Relaxed point defects in CdZn7O8 (Cm)

Each is one defect in a periodic cell, named by the atoms that it adds and removes. Nearby atoms may have rearranged, and its site needn't be the most stable one. Unless it was free, the lattice is the bulk crystal's, which may come from another functional.

O in place of one Zn atom (Cd4O33Zn27, charge -3, atomic moments summing to 0.9 μB), relaxed in r2SCAN:
64
Lattice="-5.2623 6.5486 5.6844 5.2623 6.5486 -5.6844 -5.3029 6.5486 -5.696" pbc="T T T"
Zn -0.083 11.525 -8.523
O -0.828 9.878 -7.766
Zn -2.812 9.967 -7.573
O -0.327 13.15 -7.551
Zn -2.685 16.339 -7.586
O -3.852 11.676 -6.923
Cd -0.023 9.847 -5.769
Cd -5.135 13.186 -5.834
Zn 0.09 6.549 -5.682
Zn -5.137 9.983 -5.724
Zn -0.074 13.16 -5.655
Zn -5.279 16.394 -5.706
O -3.267 16.406 -5.662
O -3.138 9.63 -5.574
O 2.143 9.905 -5.635
Zn -2.703 11.423 -4.847
O -3.29 13.211 -4.785
Zn -2.555 8.047 -4.652
O -0.598 8.075 -4.687
Zn 2.67 8.223 -4.706
O -5.927 8.42 -4.682
O -5.949 11.436 -4.658
O -0.703 11.579 -4.678
O -5.961 14.879 -4.679
O -5.881 17.989 -4.728
Zn -2.574 14.922 -4.576
O 1.71 4.205 -3.492
O -3.314 8.179 -2.861
O 1.98 8.307 -2.919
Zn -5.209 11.463 -2.869
Zn 0.032 11.493 -2.869
Zn -5.275 14.796 -2.868
O -3.321 4.893 -2.815
Zn 0.103 5.014 -2.76
Zn 0.085 8.134 -2.84
Zn -5.338 8.25 -2.816
O -3.254 11.353 -2.785
O -3.318 14.914 -2.677
O -0.873 6.617 -2.058
Zn -2.724 13.121 -2.1
O -0.738 13.119 -2.084
Zn -2.479 9.742 -2.045
O -0.61 3.263 -1.864
O -0.506 9.839 -1.924
O -5.976 9.895 -1.942
Zn -7.785 13.072 -1.886
O -5.799 13.124 -1.892
Zn -2.545 3.378 -1.813
Zn -2.841 6.562 -1.829
O -2.931 9.731 -0.173
Cd 0.032 0.149 -0.075
O -3.168 13.129 -0.075
O -8.372 13.038 -0.015
O -3.279 6.581 0.112
Cd -5.071 9.958 0.061
Zn -2.519 11.46 0.772
Zn -2.589 4.969 1.035
O -5.888 8.199 1.041
Zn -7.9 11.456 1.029
Zn -2.626 8.226 1.056
O -5.968 11.652 1.059
O -3.252 4.947 2.906
O -3.233 8.093 2.936
Zn -5.197 8.233 2.873

O in place of one Zn atom (Cd4O33Zn27, charge +1, atomic moments summing to 0.9 μB), loosely relaxed in r2SCAN:
64
Lattice="-5.2623 6.5486 5.6844 5.2623 6.5486 -5.6844 -5.3029 6.5486 -5.696" pbc="T T T"
Zn -0.021 11.406 -8.509
O -0.759 9.769 -7.713
Zn -2.713 9.813 -7.599
Zn -2.586 13.056 -7.578
Zn -2.931 16.311 -7.6
O -0.67 12.871 -7.446
O -3.12 6.56 -5.665
O -3.261 9.826 -5.66
O 2.214 9.806 -5.666
Cd 0.019 9.893 -5.718
Zn -5.222 9.968 -5.731
O -3.115 13.083 -5.664
O -3.246 16.358 -5.67
O 2.036 6.543 -5.64
Zn -0.006 13.078 -5.649
Zn -5.279 16.401 -5.632
Cd -5.283 6.678 -5.548
O -0.605 8.077 -4.719
Zn -2.586 8.203 -4.71
O -5.947 11.425 -4.701
Zn -2.615 11.462 -4.682
Zn -2.637 14.721 -4.685
O -5.969 14.856 -4.654
O -5.963 17.951 -4.657
Zn 2.428 8.174 -4.639
O -0.664 11.572 -4.559
O -6.056 8.532 -4.409
O -5.548 8.563 -3.051
Zn -0.007 4.867 -2.902
Zn -5.195 11.538 -2.939
O -3.297 4.85 -2.833
O 1.966 4.904 -2.821
Zn -0.126 8.147 -2.832
O 1.901 8.09 -2.771
O -2.988 8.208 -2.821
O -3.26 11.445 -2.79
Zn -5.274 14.715 -2.834
O -3.29 14.733 -2.811
Zn 0.021 11.535 -2.745
O -6.092 9.727 -2.348
O -0.775 6.461 -2.086
O -0.578 3.248 -1.864
Zn -2.573 3.253 -1.905
Zn -2.756 6.522 -1.902
Zn -2.519 9.834 -1.891
O -0.511 9.839 -1.853
O -5.865 13.04 -1.898
Zn -7.863 13.094 -1.886
Zn -2.661 13.11 -1.867
O -0.691 13.155 -1.893
Cd -5.266 9.728 -0.207
Cd 0.027 6.629 -0.11
O -3.259 6.531 0.03
O -3.108 9.811 -0.014
Zn -5.253 13.055 -0.006
O -5.918 11.46 0.926
Zn -2.615 4.922 0.999
O -5.93 8.095 1.019
Zn -2.632 8.168 0.989
Zn -2.632 11.434 0.997
Zn -7.892 11.451 0.987
Zn -5.237 8.173 2.841
O -3.244 4.915 2.887
O -3.26 8.145 2.873

Cd in place of one O atom (Cd5O31Zn28, charge +2), relaxed in r2SCAN:
64
Lattice="-5.2623 6.5486 5.6844 5.2623 6.5486 -5.6844 -5.3029 6.5486 -5.696" pbc="T T T"
Zn 0.012 11.44 -8.565
O -0.694 9.789 -7.796
Zn -2.637 9.814 -7.73
Zn -2.571 13.09 -7.597
O -0.573 13.028 -7.496
Zn -2.76 16.377 -7.505
Zn -4.914 10.014 -5.987
Cd -0.104 9.979 -5.777
O -3.102 6.578 -5.681
O -3.027 9.843 -5.712
Cd -5.267 13.077 -5.655
O -3.094 13.09 -5.699
O 2.163 9.728 -5.601
O -3.288 16.346 -5.64
Zn -5.297 16.422 -5.633
Cd -5.312 6.91 -5.478
Zn 1.624 7.952 -4.793
O -0.465 8.065 -4.685
Zn -2.511 8.176 -4.714
O -5.951 11.186 -4.724
Zn -2.562 11.518 -4.663
Zn -2.637 14.729 -4.682
O -5.947 14.843 -4.674
O -5.911 18.028 -4.71
O -0.612 11.602 -4.527
Zn 0.044 4.942 -2.937
O 2.023 4.946 -2.855
O 2.025 8.174 -2.86
Zn -5.233 11.419 -2.866
Zn -5.218 14.697 -2.867
O -3.278 4.855 -2.778
O -3.091 8.183 -2.815
O -3.276 11.419 -2.838
O -3.249 14.72 -2.791
Zn -0.058 8.19 -2.7
Zn 0.052 11.521 -2.694
Zn -4.976 8.025 -2.566
O -5.999 9.709 -2.132
O -0.657 6.505 -2.003
O -5.936 13.048 -2.024
Zn -2.56 3.237 -1.874
O -0.564 3.313 -1.942
Zn -2.603 6.465 -1.88
Zn -2.519 9.865 -1.876
Zn -7.932 13.108 -1.924
Zn -2.634 13.064 -1.89
O -0.673 13.12 -1.857
O -0.544 9.843 -1.847
Zn -5.49 12.934 -0.147
O -3.442 12.9 -0.089
O -3.226 6.545 0.008
Cd -5.243 9.81 -0.039
O -3.078 9.799 -0.007
Zn -5.239 6.557 0.092
Zn -2.572 11.451 0.947
Zn -2.685 4.955 0.985
O -5.94 8.091 1.049
Zn -2.602 8.178 0.988
Zn -8.007 11.45 0.998
O -6.044 11.509 0.999
Cd -1.308 2.404 1.385
O -3.289 8.166 2.844
O -3.226 4.896 2.869
Zn -5.271 8.145 2.875

Cd in place of one O atom (Cd5O31Zn28, charge +4), relaxed in r2SCAN:
64
Lattice="-5.2623 6.5486 5.6844 5.2623 6.5486 -5.6844 -5.3029 6.5486 -5.696" pbc="T T T"
Zn 0.019 11.44 -8.527
O -0.688 9.798 -7.767
Zn -2.623 9.788 -7.724
Zn -2.602 13.066 -7.592
O -0.599 13.062 -7.539
Zn -2.815 16.392 -7.46
Zn -4.89 10.17 -6.063
Cd -0.078 9.96 -5.763
Cd -5.191 6.589 -5.705
O -3.05 6.584 -5.675
O -3.069 9.835 -5.703
O -3.104 13.082 -5.7
O 2.222 9.686 -5.593
Cd -5.268 13.11 -5.631
Zn -5.32 16.399 -5.595
O -3.312 16.364 -5.613
Zn 1.614 7.917 -4.79
O -0.459 8.068 -4.666
Zn -2.495 8.202 -4.713
O -5.938 11.145 -4.714
Zn -2.56 11.517 -4.668
Zn -2.652 14.723 -4.687
O -5.966 18.021 -4.654
O -0.609 11.607 -4.555
O -5.985 14.844 -4.644
Zn 0.04 4.934 -2.922
O 2.077 8.18 -2.875
Zn -5.202 11.443 -2.854
Zn -5.23 14.712 -2.852
O -3.279 4.862 -2.763
O 2.007 4.917 -2.831
O -3.099 8.192 -2.827
O -3.263 11.413 -2.845
O -3.268 14.733 -2.808
Zn -0.061 8.201 -2.691
Zn 0.059 11.521 -2.743
Zn -4.902 8.06 -2.33
O -5.99 9.689 -2.164
O -0.627 6.508 -1.99
O -5.919 13.042 -2.014
Zn -7.897 13.112 -1.962
Zn -2.576 3.228 -1.883
O -0.583 3.282 -1.928
Zn -2.565 6.463 -1.894
Zn -2.485 9.883 -1.884
Zn -2.689 13.078 -1.919
O -0.718 13.154 -1.947
O -0.509 9.866 -1.831
Zn -5.494 12.943 -0.137
O -3.418 12.889 -0.093
O -3.242 6.544 -0.023
Cd -5.242 9.847 -0.029
O -3.086 9.784 -0.032
Zn -5.252 6.556 0.074
Zn -2.696 4.982 0.955
O -5.956 8.105 0.989
Zn -2.633 8.169 0.983
Zn -7.974 11.432 1.037
Zn -2.631 11.415 0.971
O -6.03 11.518 1.015
Cd -1.413 2.53 1.514
Zn -5.274 8.178 2.797
O -3.304 8.157 2.845
O -3.214 4.89 2.853

Cd in place of one O atom (Cd5O31Zn28, charge +3, atomic moments summing to 0.7 μB), relaxed in r2SCAN:
64
Lattice="-5.2623 6.5486 5.6844 5.2623 6.5486 -5.6844 -5.3029 6.5486 -5.696" pbc="T T T"
Zn 0.012 11.436 -8.552
O -0.69 9.794 -7.775
Zn -2.629 9.8 -7.724
Zn -2.592 13.075 -7.598
O -0.588 13.04 -7.515
Zn -2.782 16.377 -7.5
Zn -4.901 10.11 -6.029
Cd -0.079 9.972 -5.766
O -3.104 6.588 -5.671
O -3.051 9.84 -5.703
O -3.099 13.085 -5.7
Cd -5.287 6.811 -5.562
O 2.205 9.703 -5.595
Cd -5.269 13.097 -5.638
Zn -5.302 16.422 -5.621
O -3.294 16.352 -5.64
Zn 1.635 7.936 -4.799
O -0.461 8.066 -4.678
Zn -2.502 8.187 -4.711
O -5.949 11.162 -4.715
Zn -2.562 11.517 -4.662
Zn -2.644 14.728 -4.688
O -5.965 14.854 -4.662
O -5.933 18.034 -4.691
O -0.612 11.603 -4.534
Cd -6.614 8.978 -4.268
Zn 0.039 4.939 -2.937
O 2.055 8.172 -2.878
Zn -5.226 11.432 -2.857
Zn -5.228 14.705 -2.86
O -3.281 4.855 -2.773
O 2.013 4.928 -2.848
O -3.09 8.184 -2.816
O -3.276 11.412 -2.839
O -3.261 14.725 -2.802
Zn -0.051 8.193 -2.699
Zn 0.054 11.522 -2.707
Zn -4.926 8.041 -2.412
O -5.997 9.692 -2.161
O -0.641 6.505 -1.995
O -5.937 13.046 -2.018
Zn -2.569 3.23 -1.882
O -0.572 3.297 -1.938
Zn -2.582 6.454 -1.879
Zn -2.497 9.875 -1.878
Zn -7.927 13.108 -1.926
Zn -2.66 13.069 -1.914
O -0.693 13.14 -1.894
O -0.525 9.85 -1.842
Zn -5.491 12.943 -0.142
O -3.43 12.893 -0.097
O -3.234 6.537 -0.002
Cd -5.249 9.834 -0.036
O -3.087 9.791 -0.019
Zn -5.246 6.551 0.086
Zn -2.691 4.958 0.978
O -5.945 8.098 1.015
Zn -2.618 8.171 0.982
Zn -8.008 11.445 1.007
Zn -2.595 11.432 0.957
O -6.049 11.518 1.003
Zn -5.268 8.158 2.832
O -3.292 8.161 2.845
O -3.223 4.896 2.866

Zn in place of one O atom (Cd4O31Zn29, charge +4), loosely relaxed in r2SCAN:
64
Lattice="-5.2623 6.5486 5.6844 5.2623 6.5486 -5.6844 -5.3029 6.5486 -5.696" pbc="T T T"
Zn 0.025 11.43 -8.515
Zn -2.64 9.809 -7.691
O -0.699 9.796 -7.748
Zn -2.587 13.085 -7.607
O -0.598 13.074 -7.581
Zn -2.893 16.403 -7.363
Zn -4.964 10.099 -5.985
Cd 0.017 9.921 -5.772
O -3.031 6.556 -5.672
O -3.116 9.812 -5.701
O -3.093 13.087 -5.705
Cd -5.26 13.076 -5.643
Zn -5.354 16.374 -5.586
O 2.327 9.675 -5.503
O -3.336 16.363 -5.537
Zn 1.761 7.873 -4.788
O -0.42 8.056 -4.681
Zn -2.465 8.192 -4.747
O -5.988 11.125 -4.679
Zn -2.546 11.483 -4.717
O -0.589 11.585 -4.612
Zn -2.655 14.703 -4.643
O -5.986 14.805 -4.639
O -5.966 17.996 -4.642
Zn 0.042 4.923 -2.905
O -3.124 8.188 -2.877
O 2.114 8.233 -2.884
O -3.24 11.393 -2.877
Zn -5.172 11.452 -2.853
O 2.009 4.935 -2.831
Zn 0.045 11.498 -2.788
Zn -5.238 14.714 -2.839
O -3.271 14.726 -2.765
O -3.27 4.84 -2.714
Zn -0.032 8.19 -2.728
Zn -4.957 8.077 -2.472
O -6.038 9.686 -2.246
O -0.635 6.516 -1.997
O -5.903 13.031 -1.997
Zn -7.875 13.106 -1.952
O -0.697 13.134 -1.979
Zn -2.534 3.208 -1.854
O -0.56 3.267 -1.919
Zn -2.58 6.494 -1.922
Zn -2.48 9.846 -1.911
Zn -2.662 13.049 -1.937
O -0.493 9.849 -1.84
O -3.277 6.617 -0.059
Cd -5.256 9.828 -0.084
O -3.095 9.795 -0.058
Zn -5.46 12.934 -0.114
O -3.395 12.866 -0.111
Cd -10.433 13.071 -0.051
Zn -5.297 6.574 0.027
Zn -2.739 5.107 0.923
O -5.961 8.113 0.988
Zn -2.638 8.21 0.988
Zn -2.628 11.405 0.977
O -6.008 11.491 1.017
Zn -7.95 11.437 1.091
Zn -1.723 2.974 1.764
O -3.199 4.864 2.837
Zn -5.25 8.174 2.792
O -3.281 8.155 2.855

Zn in place of one O atom (Cd4O31Zn29, charge +3, atomic moments summing to 0.7 μB), relaxed in r2SCAN:
64
Lattice="-5.2623 6.5486 5.6844 5.2623 6.5486 -5.6844 -5.3029 6.5486 -5.696" pbc="T T T"
Zn 0.02 11.415 -8.554
Zn -2.602 9.794 -7.703
O -0.66 9.793 -7.721
Zn -2.592 13.044 -7.567
O -0.592 13.029 -7.529
Zn -2.819 16.359 -7.517
Zn -4.893 10.08 -6.044
O -3.05 9.826 -5.696
Cd 0.028 9.932 -5.72
Cd -5.274 13.111 -5.669
O -3.104 13.063 -5.67
O -3.183 6.593 -5.645
Zn -5.304 16.435 -5.626
O -3.292 16.35 -5.643
Cd -5.385 6.916 -5.483
O 2.355 9.666 -5.496
Zn 1.827 7.885 -4.7
O -0.441 8.057 -4.671
Zn -2.47 8.168 -4.725
O -5.932 11.159 -4.718
Zn -2.533 11.485 -4.662
Zn -2.653 14.724 -4.681
O -5.97 14.861 -4.659
O -5.938 18.048 -4.691
O -0.577 11.595 -4.542
Zn -6.631 9.304 -4.256
Zn 0.033 4.925 -2.969
Zn -5.2 11.469 -2.858
Zn -5.239 14.707 -2.851
O -3.272 4.827 -2.761
O 2.012 4.909 -2.845
O 2.013 8.139 -2.801
O -3.147 8.165 -2.849
O -3.261 11.414 -2.835
O -3.266 14.726 -2.788
Zn -0.054 8.181 -2.704
Zn 0.031 11.542 -2.681
Zn -5.028 8.005 -2.621
O -6.057 9.677 -2.328
O -0.665 6.484 -2.014
O -5.942 13.045 -1.992
Zn -2.54 3.215 -1.865
O -0.56 3.291 -1.949
Zn -2.609 6.462 -1.899
Zn -2.533 9.832 -1.897
Zn -7.942 13.113 -1.876
Zn -2.646 13.07 -1.91
O -0.683 13.167 -1.86
O -0.555 9.845 -1.845
Cd -5.312 9.808 -0.143
O -3.391 12.898 -0.081
Zn -5.429 12.966 -0.118
O -3.231 6.55 -0.009
O -3.142 9.782 -0.039
Zn -5.248 6.56 0.063
Zn -2.697 5.019 1.008
O -5.949 8.103 1.002
Zn -2.63 8.191 0.987
Zn -2.601 11.391 0.955
Zn -8.015 11.457 1.003
O -6.047 11.497 0.958
Zn -5.254 8.156 2.816
O -3.237 4.907 2.882
O -3.278 8.16 2.855

One O vacancy (Cd10O79Zn70, charge +2), loosely relaxed in r2SCAN:
159
Lattice="10.5855 -3.2743 5.7018 -5.2419 -3.2743 11.3747 0 -13.0972 0" pbc="T T T"
Cd 0.018 -6.472 0.025
Zn -0.021 -3.23 0.054
O 2.033 -11.445 2.873
Zn 0.041 -8.201 2.871
O 2.011 -8.223 2.873
Zn 0.018 -4.897 2.901
O 1.996 -4.897 2.875
Zn 5.291 -4.939 2.85
Zn 0.038 -1.684 2.897
O 2.01 -1.657 2.873
Zn 0.165 -11.48 3.224
O -0.731 -9.868 3.597
O 4.583 -13.086 3.654
O 4.55 -6.555 3.665
O -0.733 -3.274 3.694
O -0.57 -13.123 3.828
Zn 2.636 -13.134 3.819
Zn 2.781 -9.796 3.799
O 4.751 -9.82 3.82
O -0.565 -6.573 3.803
Zn 2.59 -6.551 3.809
Zn 2.733 -3.29 3.772
O 4.725 -3.275 3.788
Cd 5.351 -13.027 5.648
O 2.054 -13.101 5.718
O 7.585 -13.148 5.727
Cd 0.038 -9.771 5.675
O 2.211 -9.827 5.675
Zn 5.329 -9.801 5.73
O 7.346 -9.842 5.738
Cd 5.34 -6.556 5.664
O 7.514 -6.556 5.705
Zn 0.014 -6.531 5.721
O 2.027 -6.549 5.719
Cd 0.102 -3.276 5.682
O 2.277 -3.265 5.692
Zn 5.244 -3.313 5.686
O 7.317 -3.31 5.71
Zn 0.04 -13.118 5.78
Zn -2.603 -14.759 6.688
O 4.736 -14.811 6.717
Zn 7.523 -14.786 6.699
O -0.642 -14.652 6.743
Zn 2.735 -14.727 6.689
O 9.941 -11.598 6.737
O -0.632 -11.539 6.706
Zn 2.684 -11.456 6.686
Zn 7.966 -11.455 6.712
Zn -2.6 -11.444 6.691
O 4.65 -11.336 6.747
O 4.636 -8.285 6.739
Zn -2.626 -8.17 6.707
Zn 2.674 -8.179 6.686
Zn 7.939 -8.196 6.713
O -0.663 -8.06 6.741
O -0.648 -4.998 6.735
Zn -2.61 -4.89 6.706
Zn 2.676 -4.93 6.693
Zn 7.931 -4.938 6.713
O 4.641 -4.822 6.739
O 9.902 -8.029 6.783
O 9.908 -4.918 6.776
Zn 0.049 -11.452 8.541
O -3.253 -14.757 8.574
O 7.31 -14.776 8.595
Zn 0.078 -14.732 8.555
O 2.062 -14.709 8.554
Zn 5.27 -14.737 8.607
O 2.03 -11.479 8.555
O -3.25 -11.436 8.574
Zn 5.331 -11.42 8.576
O 7.322 -11.448 8.575
O -3.269 -8.199 8.581
Zn 0.03 -8.157 8.569
O 2.013 -8.166 8.558
Zn 5.311 -8.196 8.568
O 7.297 -8.212 8.584
O -3.273 -4.86 8.588
Zn 0.035 -4.924 8.562
O 2.018 -4.932 8.565
Zn 5.311 -4.906 8.567
O 7.3 -4.896 8.582
O -0.67 -13.095 9.336
O 4.574 -16.376 9.365
Zn -2.611 -13.101 9.44
O 4.57 -9.815 9.38
O -0.729 -6.537 9.361
Zn 2.607 -16.379 9.498
Zn 8.012 -16.41 9.516
Zn 2.758 -13.082 9.474
O 4.758 -13.076 9.514
Zn 7.875 -13.094 9.517
Zn -2.536 -9.807 9.485
O -0.549 -9.82 9.498
Zn 2.603 -9.82 9.496
Zn 8.025 -9.816 9.498
Zn 2.743 -6.554 9.466
Zn 7.884 -6.561 9.519
Zn -2.689 -6.534 9.495
O 4.733 -6.548 9.506
Zn -2.513 -3.263 9.484
O -0.537 -3.264 9.514
Zn -5.082 -12.776 11.178
Cd -5.205 -16.364 11.345
Cd 0.116 -13.073 11.339
Zn 0.068 -16.353 11.41
O 2.069 -16.358 11.417
Cd 5.366 -16.372 11.366
O 7.539 -16.373 11.413
O -3.081 -16.327 11.408
O -3.201 -13.086 11.394
O 2.284 -13.088 11.386
Zn 5.335 -13.063 11.425
O 7.357 -13.088 11.424
O -3.054 -9.82 11.391
Zn 0.048 -9.806 11.401
O 2.058 -9.82 11.414
Cd 5.356 -9.795 11.384
O 7.529 -9.806 11.402
Zn 5.313 -6.55 11.404
O -3.255 -6.524 11.417
Cd 0.081 -6.536 11.354
O 2.249 -6.543 11.379
O 7.325 -6.547 11.428
O -0.603 -14.804 12.412
Zn -2.538 -14.698 12.375
Zn 2.712 -14.731 12.381
O 4.674 -14.622 12.409
Zn -2.543 -11.43 12.392
O -0.602 -11.355 12.419
Zn 2.711 -11.439 12.384
O -0.637 -8.274 12.406
Zn -2.591 -8.157 12.369
Zn 2.689 -8.188 12.371
O 4.653 -5.009 12.423
Zn -2.578 -4.915 12.369
Zn 2.693 -4.898 12.363
O -0.632 -4.789 12.405
O 4.673 -11.541 12.454
O 4.649 -8.062 12.46
Zn 0.058 -17.997 14.222
Zn 5.365 -18.024 14.213
Zn 0.089 -14.729 14.231
Zn 5.36 -14.673 14.208
Zn 0.086 -11.439 14.242
O 2.042 -17.984 14.252
O 2.069 -14.76 14.269
O 2.062 -11.439 14.266
Zn 5.337 -11.448 14.282
O 2.036 -8.211 14.253
Zn 5.333 -8.151 14.268
O 4.614 -13.097 15.083
Zn 2.604 -6.555 15.146
O 4.58 -6.496 15.102
Zn 2.763 -16.381 15.153
O 4.76 -16.369 15.159
Zn 2.649 -13.092 15.184
Zn 2.767 -9.818 15.168
O 4.757 -9.79 15.227

One interstitial Zn atom (Cd10O80Zn71, charge +2), relaxed in r2SCAN:
161
Lattice="10.5855 -3.2743 5.7018 -5.2419 -3.2743 11.3747 0 -13.0972 0" pbc="T T T"
Zn 0.001 -9.822 0.055
Zn 5.309 -14.703 2.864
Zn 5.291 -11.477 2.853
Zn 0.017 -11.425 2.888
O 1.989 -11.439 2.888
Zn 0.024 -8.216 2.89
O 1.999 -8.2 2.892
Zn 5.307 -8.178 2.873
Zn 0.109 -4.991 2.932
O 2.039 -4.896 2.887
Zn 5.319 -4.924 2.883
O 2.029 -1.652 2.881
Zn 0.101 -1.549 2.928
O -0.785 -3.271 3.628
O 4.554 -13.094 3.675
O -0.749 -9.819 3.691
O 4.581 -6.548 3.689
O -0.579 -13.078 3.835
Zn 2.606 -13.072 3.83
Zn 2.709 -9.826 3.789
O 4.697 -9.828 3.788
O -0.56 -6.562 3.843
Zn 2.622 -6.569 3.828
Zn 2.743 -3.267 3.788
O 4.717 -3.265 3.789
O 7.234 -9.985 5.632
O 7.243 -3.118 5.638
O 2.007 -13.092 5.726
Cd 5.334 -13.091 5.675
O 7.502 -13.095 5.682
Zn 5.199 -9.883 5.69
Cd 0.069 -9.825 5.688
O 2.248 -9.821 5.707
O 2.061 -6.549 5.737
Cd 5.352 -6.546 5.674
Cd 0.064 -3.268 5.671
O 2.231 -3.273 5.692
Zn 5.211 -3.214 5.693
Zn 0.001 -13.087 5.756
Zn 0.044 -6.557 5.756
O 7.573 -6.549 5.839
Zn 7.782 -8.466 6.557
Zn 7.8 -4.631 6.571
O -0.657 -14.651 6.734
Zn 2.646 -14.707 6.7
Zn 7.961 -14.678 6.717
Zn 2.642 -11.476 6.717
Zn 7.962 -11.512 6.719
Zn -2.611 -11.443 6.711
O 4.693 -8.298 6.736
Zn -2.602 -8.199 6.7
Zn 2.704 -8.182 6.698
O -0.64 -8.09 6.748
O -0.63 -4.998 6.73
Zn 2.7 -4.914 6.69
O 4.686 -4.795 6.731
O 4.604 -14.808 6.758
Zn -2.62 -14.702 6.781
O 9.916 -14.651 6.764
O -0.651 -11.548 6.756
O 9.918 -11.543 6.769
O 4.603 -11.384 6.767
O 9.863 -8.054 6.786
O 9.86 -5.054 6.786
Zn -2.591 -4.947 6.774
Zn 8.806 -6.561 7.605
O 7.385 -8.134 8.533
O 7.377 -4.952 8.536
O -3.265 -14.752 8.636
O 7.301 -14.762 8.58
Zn 0.04 -14.723 8.568
O 2.024 -14.71 8.578
Zn 5.31 -14.729 8.572
Zn 0.037 -11.472 8.583
O 2.022 -11.481 8.596
O -3.255 -11.428 8.59
Zn 5.311 -11.447 8.579
O 7.304 -11.415 8.583
O -3.249 -8.206 8.582
Zn 0.074 -8.183 8.561
O 2.064 -8.163 8.575
Zn 5.336 -8.198 8.573
O -3.249 -4.899 8.63
Zn 0.078 -4.924 8.557
O 2.068 -4.946 8.568
Zn 5.331 -4.897 8.566
O 4.613 -16.378 9.369
O -0.712 -13.103 9.363
O 4.602 -9.805 9.377
O -0.667 -6.549 9.353
Zn 2.641 -16.37 9.478
Zn 8.025 -16.355 9.503
Zn -2.67 -13.08 9.532
Zn 2.748 -13.098 9.498
O 4.743 -13.092 9.53
Zn 7.872 -13.089 9.529
Zn -2.513 -9.817 9.496
O -0.528 -9.815 9.518
Zn 2.628 -9.828 9.514
Zn 8.043 -9.824 9.504
Zn -2.619 -6.567 9.498
Zn 2.799 -6.556 9.482
O 4.822 -6.546 9.54
Zn -2.509 -3.271 9.514
O -0.528 -3.284 9.497
Zn 7.713 -6.536 9.782
Zn -5.113 -6.55 11.325
Cd 0.136 -6.547 11.349
Cd -5.192 -16.374 11.379
O -3.046 -16.383 11.414
Zn 0.064 -16.36 11.4
O 2.072 -16.369 11.385
Cd 5.359 -16.363 11.391
O 7.536 -16.381 11.405
O -3.236 -13.091 11.441
Cd 0.087 -13.095 11.364
O 2.257 -13.092 11.405
Zn 5.319 -13.102 11.437
O 7.332 -13.095 11.439
Cd -5.188 -9.825 11.376
O -3.036 -9.812 11.404
Zn 0.063 -9.831 11.418
O 2.072 -9.831 11.429
Cd 5.365 -9.836 11.391
O 7.542 -9.809 11.402
O -3.173 -6.558 11.434
O 2.313 -6.563 11.392
Zn 5.238 -6.547 11.504
O 7.279 -6.554 11.603
O -0.632 -14.837 12.407
Zn 2.706 -14.753 12.362
Zn -2.588 -14.723 12.388
Zn -2.579 -11.468 12.391
Zn 2.705 -11.453 12.401
O -0.621 -11.358 12.43
O -0.573 -8.276 12.427
Zn -2.519 -8.193 12.389
Zn 2.691 -8.218 12.408
Zn -2.529 -4.915 12.382
Zn 2.69 -4.883 12.365
O -0.585 -4.815 12.406
O 4.664 -14.634 12.459
O 4.663 -11.563 12.456
O 4.649 -8.117 12.478
O 4.65 -4.984 12.483
O 2.041 -17.963 14.232
O 2.028 -14.781 14.223
Zn 5.342 -18.009 14.304
Zn 5.351 -14.72 14.279
Zn 5.36 -11.492 14.266
O 2.051 -11.425 14.3
O 2.059 -8.226 14.309
Zn 5.363 -8.169 14.28
Zn 2.637 -13.138 15.103
O 4.596 -13.092 15.094
O 4.601 -6.557 15.092
Zn 2.643 -6.513 15.107
Zn 2.772 -16.366 15.157
O 4.758 -16.359 15.234
Zn 2.793 -9.83 15.208
O 4.767 -9.832 15.218
